Relaxed point defects in Pd3Ta (I4/mmm)

Each is one defect in a periodic cell, named by the atoms that it adds and removes. Nearby atoms may have rearranged, and its site needn't be the most stable one. Unless it was free, the lattice is the bulk crystal's, which may come from another functional.

One Ta vacancy (Pd48Ta15), relaxed in r2SCAN:
63
Lattice="7.7886 7.7886 0 0 -7.7886 8.0075 15.5772 -15.5772 16.015" pbc="T T T"
Pd 3.894 3.894 0
Pd 1.951 0 1.969
Pd 3.896 1.947 2.002
Pd 5.841 3.893 2.002
Pd 7.789 5.837 1.969
Ta 3.894 -3.894 4.004
Pd 5.847 -1.942 4.004
Ta 7.789 0 4.004
Pd 5.847 1.942 4.004
Pd 9.731 1.942 4.004
Pd 3.893 -5.841 6.005
Pd 1.947 -3.896 6.005
Pd 5.841 -3.893 6.005
Pd 3.896 -1.947 6.005
Pd 7.789 -1.945 6.01
Pd 9.734 0 6.01
Pd 3.894 -7.789 8.008
Ta 5.846 -5.846 7.983
Pd 7.789 -3.894 8.008
Pd 11.683 -3.894 8.008
Ta 9.731 -1.942 8.032
Pd 3.896 -9.736 10.01
Pd 5.843 -7.789 10.005
Pd 9.734 -7.789 10.005
Pd 7.789 -5.843 10.005
Pd 11.681 -5.841 10.01
Pd 9.736 -3.896 10.01
Pd 13.63 -3.893 10.01
Pd 15.577 -1.945 10.005
Ta 11.683 -11.683 12.011
Pd 9.731 -9.731 12.011
Pd 13.645 -9.721 12.011
Ta 11.71 -7.789 12.011
Pd 13.645 -5.856 12.011
Pd 17.51 -5.856 12.011
Ta 15.577 -3.921 12.011
Pd 7.789 -13.626 14.046
Pd 11.684 -13.63 14.013
Pd 9.736 -11.681 14.013
Pd 13.63 -11.684 14.013
Pd 11.681 -9.736 14.013
Pd 15.577 -9.74 14.046
Pd 13.626 -7.789 14.046
Pd 17.529 -7.789 14.046
Pd 11.683 -15.577 16.015
Pd 15.577 -15.577 16.029
Ta 9.731 -13.635 15.991
Ta 13.635 -13.635 16.039
Ta 17.519 -13.635 16.039
Pd 15.577 -11.683 16.015
Ta 13.635 -9.731 15.991
Ta 17.519 -9.731 15.991
Ta 21.424 -9.731 16.039
Pd 15.577 -7.789 16.001
Pd 11.681 -17.524 18.017
Pd 13.626 -15.577 17.984
Pd 15.577 -13.626 17.984
Pd 17.524 -11.681 18.017
Ta 15.577 -19.445 20.019
Pd 17.51 -17.51 20.019
Ta 19.445 -15.577 20.019
Pd 15.577 -21.42 22.025
Pd 21.42 -15.577 22.025
